Relaxed surfaces of LiIr2Sn2Ge2 (R-3m)

Miller indices refer to the conventional cell with roughly a = 4.4 Å, c = 22.1 Å. A slab's termination, or an adsorbate's site, needn't be the most stable one. Unless it was free, the lattice is the bulk crystal's, which may come from another functional.

A (0001) slab with H added as an adsorbate (Ge6HIr6Li3Sn6), relaxed in RPBE with the first 12 atoms held:
22
Lattice="0 7.6895 0 -6.6593 3.8447 0 0 0 19.9791" pbc="T T F"
Sn 0 0 5.873
Sn -2.22 3.845 5.873
Sn -4.44 7.689 5.873
Ir -2.22 1.282 7.212
Ir -4.44 5.126 7.212
Ir 0 5.126 7.212
Ge -4.44 2.563 7.69
Ge 0 2.563 7.69
Ge -2.22 6.408 7.69
Li 0 0 8.74
Li -2.22 3.845 8.74
Li -4.44 7.689 8.74
Ge -2.181 1.307 9.808
Ge -0.003 5.08 9.808
Ge -4.485 5.153 9.809
Ir -2.222 6.411 10.223
Ir -4.443 10.253 10.223
Ir -0.007 2.567 10.486
Sn -2.312 3.898 11.648
Sn -0.002 7.587 11.647
Sn -4.352 7.742 11.647
H -0.006 2.567 12.112

A (0001) slab with H added as an adsorbate (Ge6HIr6Li3Sn6), relaxed in RPBE with the first 12 atoms held:
22
Lattice="0 7.6895 0 -6.6593 3.8447 0 0 0 19.9791" pbc="T T F"
Sn 0 0 5.873
Sn -2.22 3.845 5.873
Sn -4.44 7.689 5.873
Ir -2.22 1.282 7.212
Ir -4.44 5.126 7.212
Ir 0 5.126 7.212
Ge -4.44 2.563 7.69
Ge 0 2.563 7.69
Ge -2.22 6.408 7.69
Li 0 0 8.74
Li -2.22 3.845 8.74
Li -4.44 7.689 8.74
Ge -2.245 1.297 9.793
Ge -4.414 5.142 9.793
Ge 0 5.098 9.795
Ir 0 2.547 10.301
Ir -4.455 2.573 10.3
Ir -2.204 6.418 10.3
Sn 0 0.004 11.525
Sn -2.221 3.846 11.601
Sn -4.439 7.691 11.601
H 0 0.005 13.281

A (0001) slab with CO2H added as an adsorbate (CGe6HIr6Li3O2Sn6), relaxed in RPBE with the first 12 atoms held:
25
Lattice="0 7.6895 0 -6.6593 3.8447 0 0 0 19.9791" pbc="T T F"
Sn 0 0 5.873
Sn -2.22 3.845 5.873
Sn -4.44 7.689 5.873
Ir -2.22 1.282 7.212
Ir -4.44 5.126 7.212
Ir 0 5.126 7.212
Ge -4.44 2.563 7.69
Ge 0 2.563 7.69
Ge -2.22 6.408 7.69
Li 0 0 8.74
Li -2.22 3.845 8.74
Li -4.44 7.689 8.74
Ge -2.253 1.301 9.792
Ge -4.412 5.143 9.793
Ge -0.001 5.087 9.791
Ir -0.003 2.539 10.305
Ir -2.202 6.419 10.301
Ir -4.462 10.262 10.305
Sn -0.005 7.689 11.533
Sn -2.223 3.85 11.605
Sn -4.434 7.686 11.606
C -0.117 7.71 13.833
O -5.59 4.285 14.377
O -1.088 7.409 14.495
H -5.703 4.285 15.354

A (0001) slab with CO2H added as an adsorbate (CGe6HIr6Li3O2Sn6), relaxed in RPBE with the first 12 atoms held:
25
Lattice="0 7.6895 0 -6.6593 3.8447 0 0 0 19.9791" pbc="T T F"
Sn 0 0 5.873
Sn -2.22 3.845 5.873
Sn -4.44 7.689 5.873
Ir -2.22 1.282 7.212
Ir -4.44 5.126 7.212
Ir 0 5.126 7.212
Ge -4.44 2.563 7.69
Ge 0 2.563 7.69
Ge -2.22 6.408 7.69
Li 0 0 8.74
Li -2.22 3.845 8.74
Li -4.44 7.689 8.74
Ge -2.165 1.327 9.792
Ge 0 4.978 9.789
Ge -4.494 5.171 9.792
Ir -2.216 6.402 10.237
Ir -4.443 10.247 10.237
Ir 0 2.522 10.741
Sn -2.402 3.942 11.643
Sn 0 7.459 11.554
Sn -4.257 7.787 11.643
C 0 2.345 12.782
O 0 1.27 13.449
O 0 3.487 13.57
H 0 3.169 14.5
